Relaxed structures from a DFT study of these cases:
- an O vacancy with added 2 F near the interface of amorphous Al2O3 on amorphous InGaZn4O7
- an O vacancy near the interface of amorphous Al2O3 on amorphous InGaZn4O7

They can include metastable forms and reference structures, such as a clean host or a free molecule. Learned potentials proposed many of the starting structures, and made any amorphous part.

A periodic cell (Al52F2Ga11In11O154Zn44), relaxed in HSE06:
274
Lattice="11 0 0 0 11 0 0 0 25.5228" pbc="T T T"
Zn 0.663 1.334 0.129
O 8.62 7.7 0.211
Al 10.626 4.617 0.349
Zn 5.115 8.703 0.411
Ga 6.657 0.455 0.458
Zn 10.622 7.875 0.509
In 7.498 5.788 0.644
O 7.063 9.687 0.559
O 3.23 8.801 0.703
Zn 3.423 3.851 0.841
F 5.524 4.436 0.864
O 4.038 2.008 1.449
Zn 8.705 2.165 1.41
O 5.982 7.228 1.399
O 2.971 5.576 1.47
O 10.533 1.515 1.799
O 6.891 1.274 2.083
O 7.887 3.808 2.118
O 10.837 4.52 2.137
In 7.768 8.41 2.114
O 0.787 7.667 2.189
Zn 4.501 6.466 2.386
In 5.898 3.141 2.518
Zn 1.309 5.819 2.512
O 8.421 6.468 2.549
Zn 2.399 8.892 2.487
O 1.785 10.751 2.666
Ga 3.127 1.028 2.806
Zn 10.842 10.856 2.803
O 9.544 9.366 2.976
Zn 0.356 2.806 3.114
O 4.847 4.842 3.433
O 2.265 2.524 3.621
In 8.961 4.797 3.636
O 3.795 7.908 3.593
O 4.415 0.101 3.718
Zn 10.549 7.786 3.678
O 6.966 9.531 3.66
Zn 6.378 0.528 3.827
O 1.909 5.524 4.44
Zn 5.28 8.901 4.433
O 5.709 2.43 4.455
Ga 8.681 9.995 4.597
O 10.253 3.378 4.703
In 3.332 3.938 4.707
O 10.331 0.168 4.777
Zn 5.755 5.707 4.919
O 9.944 6.314 5.002
O 0.933 8.422 4.976
Zn 2.61 7.365 5.063
O 7.598 5.003 5.321
O 7.726 0.386 5.378
Zn 0.927 10.327 5.484
Zn 4.295 0.569 5.6
O 6.369 7.368 5.604
In 0.367 4.86 5.735
O 8.965 8.621 5.788
Zn 9.45 1.557 5.925
Ga 8.153 6.852 5.907
O 4.64 4.582 6.137
O 2.467 0.281 6.195
In 6.491 3.218 6.234
O 5.022 9.771 6.157
O 1.831 3.615 6.649
In 10.739 7.941 6.703
O 3.289 7.732 6.842
Zn 6.606 10.804 6.888
O 5.386 1.446 7.027
Zn 1.564 1.685 7.061
O 8.224 2.436 7.179
Zn 5.392 8.158 7.245
O 0.581 6.156 7.438
Zn 2.934 9.629 7.369
O 0.778 9.536 7.47
O 10.741 1.486 7.596
O 8.785 6.933 7.739
Zn 4.705 5.105 8.007
O 6.276 4.034 8.233
Zn 2.372 6.813 8.233
O 6.728 9.593 8.404
Ga 1.981 3.864 8.522
Zn 4.254 1.205 8.573
Zn 9.723 2.861 8.56
O 5.616 6.75 8.553
Zn 0.062 10.862 8.672
Zn 7.022 2.355 8.829
O 2.577 2.15 8.898
Zn 7.316 5.629 8.874
O 3.861 10.323 8.941
Zn 10.255 5.722 8.977
O 3.123 5.14 9.13
In 8.317 8.529 9.161
O 0.408 4.014 9.421
O 8.8 4.472 9.361
O 9.513 10.138 9.685
O 5.701 1.404 9.946
O 2.352 7.757 9.854
O 8.583 2.046 10.101
Zn 5.689 10.24 10.081
O 10.458 7.135 10.277
O 1.177 10.987 10.277
O 7.544 7.093 10.425
Zn 5.529 7.279 10.412
In 2.848 9.623 10.688
Ga 8.572 0.369 10.829
In 2.16 1.708 10.987
Ga 8.431 3.683 11.127
Ga 1.098 7.27 11.069
Zn 3.473 5.11 11.248
O 4.756 8.843 11.247
O 7.197 10.337 11.328
Ga 5.414 2.475 11.402
O 6.613 3.898 11.369
Zn 0.411 4.406 11.394
Zn 10.789 9.983 11.417
O 3.714 3.188 11.502
Zn 8.991 6.957 11.74
O 3.492 0.322 11.814
O 9.606 4.941 11.858
O 4.947 6.146 11.957
O 1.201 8.82 12.045
O 1.71 5.778 12.055
O 9.782 0.426 12.188
O 0.726 2.66 12.153
O 9.403 8.657 12.65
Zn 6.47 5.302 12.793
O 8.46 2.643 12.906
Zn 4.723 7.855 12.989
Zn 7.733 9.577 13.029
O 5.638 1.625 13.132
Ga 10.188 1.983 13.128
Al 4.12 0.539 13.417
O 7.997 6.241 13.625
Zn 0.015 8.578 13.694
Zn 9.668 5.295 13.815
O 3.003 7.547 13.894
Al 2.005 6.084 14.042
Ga 7.11 2.421 14.127
Zn 4.306 3.259 14.087
O 6.331 8.322 14.112
Zn 1.562 2.701 14.155
O 2.725 4.441 14.233
O 0.221 6.678 14.245
O 3.186 1.673 14.271
O 6.172 4.064 14.344
O 4.22 9.995 14.338
O 0.194 1.257 14.423
O 10.548 3.744 14.395
O 7.201 10.626 14.614
O 1.226 9.638 14.822
Al 7.557 7.318 14.984
Al 2.843 8.94 14.95
Al 5.774 9.762 15.265
Al 0.355 0.002 15.55
O 7.767 1.878 15.781
O 9.019 7.844 15.854
Al 8.106 0.174 15.991
O 4.344 5.7 16.006
O 1.826 6.022 15.989
O 9.702 10.436 15.958
Al 10.758 3.779 16.114
Al 2.959 4.441 16.14
Al 5.88 4.768 16.065
Al 0.192 6.72 16.073
O 4.579 3.24 16.174
O 6.832 6.356 16.246
O 1.493 3.251 16.259
O 5.326 0.16 16.564
O 10.091 5.427 16.583
O 3.161 8.459 16.602
O 6.314 8.88 16.706
O 0.926 0.508 17.048
O 7.367 4.137 16.973
Al 9.723 8.979 16.967
Al 4.83 1.773 17.13
O 0.325 8.214 17.065
O 9.834 2.864 17.223
Al 3.48 6.512 17.389
Al 1.62 1.976 17.52
Al 7.939 2.533 17.538
Al 8.509 5.367 17.515
O 7.72 10.977 17.728
Al 6.405 7.449 17.807
O 3.047 4.748 17.907
Al 1.908 8.709 17.853
O 3.278 1.508 17.955
Al 6.063 10.229 17.989
O 6.145 2.319 18.243
O 4.992 6.57 18.436
O 7.748 6.57 18.581
O 2.373 7.211 18.593
O 9.483 9.428 18.668
O 1.073 2.928 18.899
O 2.204 10.074 18.905
O 8.79 1.871 19.067
Al 10.181 3.058 19.073
O 9.136 4.545 19.057
O 6.02 8.802 19.094
Al 8.922 0.118 19.237
O 5.074 0.095 19.343
Al 3.323 0.367 19.325
Al 2.47 4.19 19.435
Al 5.66 3.056 19.761
O 3.846 3.076 20.047
O 1.109 5.273 20.043
Al 10.013 8.484 20.047
O 6.41 4.641 20.055
Al 8.184 5.596 20.133
Al 5.17 5.9 20.065
O 0.737 8.432 20.169
O 10.686 0.24 20.29
Al 2.019 6.953 20.298
O 9.372 6.952 20.426
Al 1.195 10.16 20.496
O 3.527 5.579 20.579
Al 5.063 8.598 20.563
O 7.739 10.826 20.554
Al 6.083 0.321 20.887
O 2.499 0.426 20.921
O 10.498 3.019 20.908
O 3.335 8.302 20.924
O 5.715 2.008 21.192
O 5.854 7.102 21.2
Al 0.563 4.323 21.384
O 9.446 9.13 21.603
Al 10.716 1.435 21.669
O 5.315 9.935 21.665
Al 3.999 2.64 21.818
O 2.192 3.724 22.025
O 8.392 5.516 21.982
O 1.811 6.655 22.078
Al 9.031 7.278 22.148
Al 8.414 10.457 22.211
O 0.923 10.074 22.429
O 9.233 1.065 22.52
Al 3.255 5.344 22.455
O 4.661 4.119 22.606
Al 2.972 8.056 22.684
Al 2.263 0.336 22.777
O 0.981 1.689 22.94
O 10.806 4.765 22.94
O 6.844 0.255 22.989
O 3.806 1.295 23.027
Al 5.975 7.088 23.105
O 7.657 7.752 23.09
O 7.675 3.314 23.219
O 4.184 6.804 23.156
O 10.43 7.483 23.237
Al 8.985 4.559 23.303
Al 10.625 9.279 23.441
O 3.334 9.754 23.409
Al 5.161 10.313 23.419
Al 7.906 1.604 23.543
Al 6.068 4.029 23.637
Al 0.781 6.366 23.609
Al 1.556 3.388 23.797
O 8.962 9.875 23.875
O 2.201 5.167 23.996
O 5.811 8.725 24.102
O 6.434 5.646 24.184
O 1.933 7.85 24.166
F 5.592 2.663 24.616
Al 7.753 8.784 24.576
O 2.913 2.913 24.83
O 2.239 0.36 25.03
Al 3.793 1.427 24.97
Al 2.164 9.51 24.96
O 5.059 0.162 25.075
O 0.336 3.193 25.134
O 9.028 4.749 25.09
O 0.335 9.514 25.121
O 8.054 1.419 25.255
O 0.358 6.139 25.412
Zn 2.607 6.562 25.425
